Relaxed point defects in Ga4SSe3 (Cm)

Each is one defect in a periodic cell, named by the atoms that it adds and removes. Nearby atoms may have rearranged, and its site needn't be the most stable one. Unless it was free, the lattice is the bulk crystal's, which may come from another functional.

S in place of one Se atom (Ga24S7Se17, charge -3, atomic moments summing to 0.4 μB), loosely relaxed in r2SCAN+rVV10:
48
Lattice="-4.2891 3.711 -7.9879 2.1379 -7.4219 -7.9843 -8.565 -3.711 7.9806" pbc="T T T"
Ga -2.162 -3.783 -14.743
Se -2.013 -3.745 -10.6
Se -5.261 -5.393 -10.305
Ga -4.293 -0.04 -9.33
Ga -1.066 -5.498 -9.213
Ga -7.328 -5.477 -9.078
Ga -3.945 -3.082 -9.033
Ga -1.253 -1.999 -6.881
Ga -4.433 -0.211 -6.912
Ga -1.155 -5.524 -6.769
Ga -4.48 -4.064 -6.786
Ga -7.647 -1.896 -6.79
Ga -4.439 -7.364 -6.674
Ga -7.434 -5.666 -6.617
S -8.619 -7.526 -5.75
S -2.215 -3.755 -5.735
Se -2.268 -0.106 -5.696
Se -2.214 -7.439 -5.619
Se 1.016 -5.634 -5.587
Se -5.479 -1.97 -5.607
Se -5.401 1.748 -5.649
Se -8.611 -3.829 -5.466
S -5.529 -5.851 -5.305
Se -1.088 -5.459 -2.713
Se -7.437 -5.547 -2.414
Se -4.28 -3.668 -2.425
Se -1.078 -1.765 -2.418
Se -7.421 -9.235 -2.341
S -10.671 -3.688 -2.293
Se -7.457 -1.778 -2.335
Se -10.638 0.071 -2.314
S -4.164 -7.409 -2.144
S -4.302 0.047 -2.14
Ga -9.674 -5.589 -1.318
Ga -6.282 -7.335 -1.173
Ga -3.069 -5.478 -1.229
Ga -6.394 -3.696 -1.224
Ga -9.635 -1.873 -1.219
Ga -3.22 -1.82 -1.221
Ga -6.448 0.176 -1.134
Ga -6.403 -7.481 1.241
Ga -6.422 -3.78 1.196
Ga -9.712 -1.922 1.2
Ga -3.274 -1.912 1.207
S -4.331 -3.715 2.25
Se -7.56 -5.629 2.323
Se -7.559 -1.951 2.384
Ga -8.521 -3.688 6.788

One interstitial Ga atom (Ga49S12Se36, charge +2, atomic moments summing to 0.7 μB), relaxed in r2SCAN+rVV10:
97
Lattice="12.8541 0 0.0073 6.427 11.1329 0.0037 -4.2759 0 15.9686" pbc="T T T"
Ga 0.018 0.001 1.201
Ga 9.618 1.872 1.233
Ga 6.457 3.724 1.241
Ga 12.85 3.709 1.198
Ga 3.193 5.584 1.209
Ga 9.619 5.554 1.214
Ga 6.419 7.426 1.19
Ga 12.884 7.412 1.247
Ga 16.046 9.264 1.225
Ga 3.173 1.84 1.256
Ga 9.601 9.296 1.263
Ga 6.433 0.001 1.446
S 8.575 3.713 2.237
S 15.004 7.425 2.237
S 2.121 0.002 2.254
Se 5.325 1.904 2.448
Se 11.782 1.86 2.382
Se 2.118 3.726 2.404
Se 5.35 5.583 2.384
Se 11.775 5.551 2.389
Se 8.541 7.41 2.407
Se 5.352 9.276 2.375
Se 11.752 9.232 2.456
Se 15.05 11.13 2.479
Se 0.002 0.001 5.492
Se 3.227 1.866 5.514
Se 6.46 3.718 5.522
Se 3.227 5.578 5.531
Se 9.654 5.56 5.535
Se 12.887 7.418 5.525
Se 9.654 9.265 5.52
Se 9.655 1.854 5.555
Se 16.082 9.279 5.556
S 6.471 0 5.657
S 12.856 3.734 5.664
S 6.429 7.402 5.658
Ga 4.35 0 6.629
Ga 1.05 1.895 6.634
Ga 7.476 9.24 6.639
Ga 7.492 1.835 6.714
Ga 4.312 3.72 6.67
Ga 10.758 3.713 6.715
Ga 13.927 5.54 6.717
Ga 7.5 5.597 6.713
Ga 4.333 7.424 6.712
Ga 10.741 7.415 6.678
Ga 13.92 9.3 6.717
Ga 17.163 11.131 6.711
Ga 4.366 -0.001 9.045
Ga -2.152 0.001 9.145
Ga 1.033 1.891 9.055
Ga 10.733 3.708 9.147
Ga 4.389 3.804 9.111
Ga 1.081 5.576 9.147
Ga 7.508 5.557 9.15
Ga 10.814 7.332 9.118
Ga 4.307 7.426 9.143
Ga 7.463 9.242 9.06
Ga 7.49 1.877 9.15
Ga 13.916 9.257 9.154
S 0.059 0 10.093
Se 3.229 1.854 10.193
S 6.459 3.724 10.18
S 12.885 7.41 10.184
Se 9.656 9.281 10.201
Se 6.418 0.001 10.344
Se 9.651 1.864 10.332
Se 0.018 3.697 10.344
Se 3.236 5.573 10.333
Se 9.663 5.561 10.337
Se 6.445 7.435 10.347
Se 3.223 9.271 10.328
Ga 2.13 0.009 11.911
Se -2.154 -0.001 13.542
Se 4.298 3.731 13.547
Se 10.722 7.404 13.548
Se 7.478 1.857 13.561
Se 1.074 5.554 13.552
Se 7.502 5.581 13.555
Se 13.907 9.28 13.561
Se 1.082 1.815 13.73
S 10.711 3.7 13.712
S 4.286 7.435 13.707
Se 7.51 9.32 13.735
S 4.199 0.005 13.806
Ga 8.551 0.002 14.742
Ga 8.591 3.714 14.734
Ga 11.776 5.521 14.749
Ga 5.352 5.616 14.747
Ga 2.165 7.422 14.725
Ga -1.179 1.868 14.785
Ga 5.343 1.877 14.758
Ga 2.195 3.771 14.771
Ga 8.621 7.364 14.777
Ga 5.251 9.266 14.791
Ga 11.767 9.263 14.75
Ga 2.171 0 15.026
